Relaxed surfaces of ScTi3N4 (Cmmm)

Miller indices refer to the conventional cell with roughly a = 6.1 Å, b = 8.6 Å, c = 3.0 Å. A slab's termination, or an adsorbate's site, needn't be the most stable one. Unless it was free, the lattice is the bulk crystal's, which may come from another functional.

A (201) slab with O added as an adsorbate (16 N, 1 O, 4 Sc and 12 Ti atoms), relaxed in RPBE with the first 16 atoms held:
33
Lattice="6.1286 0 0 0.0038 6.1286 0 0 0 21.4762" pbc="T T F"
Sc 1.521 1.521 6.21
N 3.098 3.096 6.202
N 6.094 3.094 6.24
N 3.097 6.093 6.24
N 6.086 6.083 6.179
Ti 4.574 1.555 6.409
Ti 1.558 4.573 6.409
Ti 4.602 4.599 6.391
N 4.579 4.576 8.335
Sc 0.012 0.012 8.433
N 1.555 1.554 8.372
N 4.578 1.557 8.378
Ti 3.05 3.049 8.429
N 1.56 4.577 8.378
Ti 3.034 0.04 8.476
Ti 0.042 3.034 8.476
Ti 4.532 1.53 10.545
Ti 1.604 4.606 10.54
N 0.033 0.025 10.649
N 3.048 0.03 10.571
Ti 1.58 1.535 10.55
N 0.031 3.048 10.615
N 3.05 3.045 10.622
Sc 4.57 4.61 10.579
Ti 0.045 0.009 12.608
Ti 0.024 3.062 12.574
N 1.488 1.518 12.72
N 4.684 1.517 12.7
N 1.505 4.606 12.702
Sc 3.08 3.05 12.823
N 4.716 4.589 12.787
Ti 3.107 6.118 13.177
O 3.075 0.028 14.826

A (201) slab (16 N, 4 Sc and 12 Ti atoms), relaxed in RPBE with the first 16 atoms held:
32
Lattice="6.1286 0 0 0.0038 6.1286 0 0 0 21.4762" pbc="T T F"
Sc 1.521 1.521 6.21
N 3.098 3.096 6.202
N 6.094 3.094 6.24
N 3.097 6.093 6.24
N 6.086 6.083 6.179
Ti 4.574 1.555 6.409
Ti 1.558 4.573 6.409
Ti 4.602 4.599 6.391
N 4.579 4.576 8.335
Sc 0.012 0.012 8.433
N 1.555 1.554 8.372
N 4.578 1.557 8.378
Ti 3.05 3.049 8.429
N 1.56 4.577 8.378
Ti 3.034 0.04 8.476
Ti 0.042 3.034 8.476
Ti 1.551 1.55 10.548
Ti 4.564 1.566 10.501
Ti 1.568 4.562 10.502
Sc 4.592 4.589 10.543
N 0.024 0.024 10.636
N 3.044 0.025 10.594
N 0.026 3.044 10.594
N 3.048 3.046 10.601
Ti 0.001 0.002 12.583
Ti 3.045 0.027 12.567
Ti 0.03 3.045 12.567
N 4.638 1.507 12.732
N 1.51 4.636 12.732
N 1.505 1.504 12.779
Sc 3.082 3.08 12.763
N 4.649 4.648 12.8

A (201) slab with H2O added as an adsorbate (2 H, 16 N, 1 O, 4 Sc and 12 Ti atoms), relaxed in RPBE with the first 16 atoms held:
35
Lattice="6.1286 0 0 0.0038 6.1286 0 0 0 21.4762" pbc="T T F"
Sc 1.521 1.521 6.21
N 3.098 3.096 6.202
N 6.094 3.094 6.24
N 3.097 6.093 6.24
N 6.086 6.083 6.179
Ti 4.574 1.555 6.409
Ti 1.558 4.573 6.409
Ti 4.602 4.599 6.391
N 4.579 4.576 8.335
Sc 0.012 0.012 8.433
N 1.555 1.554 8.372
N 4.578 1.557 8.378
Ti 3.05 3.049 8.429
N 1.56 4.577 8.378
Ti 3.034 0.04 8.476
Ti 0.042 3.034 8.476
Ti 1.556 1.556 10.546
Ti 4.554 1.573 10.504
Ti 1.575 4.552 10.505
Sc 4.587 4.583 10.549
N 0.024 0.022 10.633
N 3.044 0.023 10.588
N 0.026 3.044 10.59
N 3.048 3.047 10.609
Ti 0.007 0.008 12.571
Ti 3.04 0.037 12.555
Ti 0.034 3.037 12.559
N 4.64 1.507 12.714
N 1.509 4.64 12.726
N 1.503 1.502 12.777
Sc 3.073 3.068 12.839
N 4.66 4.658 12.828
H 4.088 4.207 14.79
O 3.488 3.547 15.225
H 2.772 4.078 15.612

A (201) slab with H2O added as an adsorbate (2 H, 16 N, 1 O, 4 Sc and 12 Ti atoms), relaxed in RPBE with the first 16 atoms held:
35
Lattice="6.1286 0 0 0.0038 6.1286 0 0 0 21.4762" pbc="T T F"
Sc 1.521 1.521 6.21
N 3.098 3.096 6.202
N 6.094 3.094 6.24
N 3.097 6.093 6.24
N 6.086 6.083 6.179
Ti 4.574 1.555 6.409
Ti 1.558 4.573 6.409
Ti 4.602 4.599 6.391
N 4.579 4.576 8.335
Sc 0.012 0.012 8.433
N 1.555 1.554 8.372
N 4.578 1.557 8.378
Ti 3.05 3.049 8.429
N 1.56 4.577 8.378
Ti 3.034 0.04 8.476
Ti 0.042 3.034 8.476
Ti 1.544 1.554 10.547
Ti 4.573 1.569 10.502
Ti 1.562 4.558 10.504
Sc 4.597 4.584 10.55
N 0.021 0.023 10.631
N 3.045 0.026 10.592
N 0.026 3.044 10.596
N 3.051 3.047 10.596
Ti 0.003 0.006 12.572
Ti 3.036 0.032 12.56
Ti 0.053 3.025 12.613
N 4.634 1.505 12.734
Sc 3.074 3.081 12.743
N 1.514 4.643 12.708
N 1.511 1.498 12.772
N 4.632 4.667 12.832
H 5.309 3.987 14.754
O 5.949 3.301 15.063
H 5.391 2.539 15.3
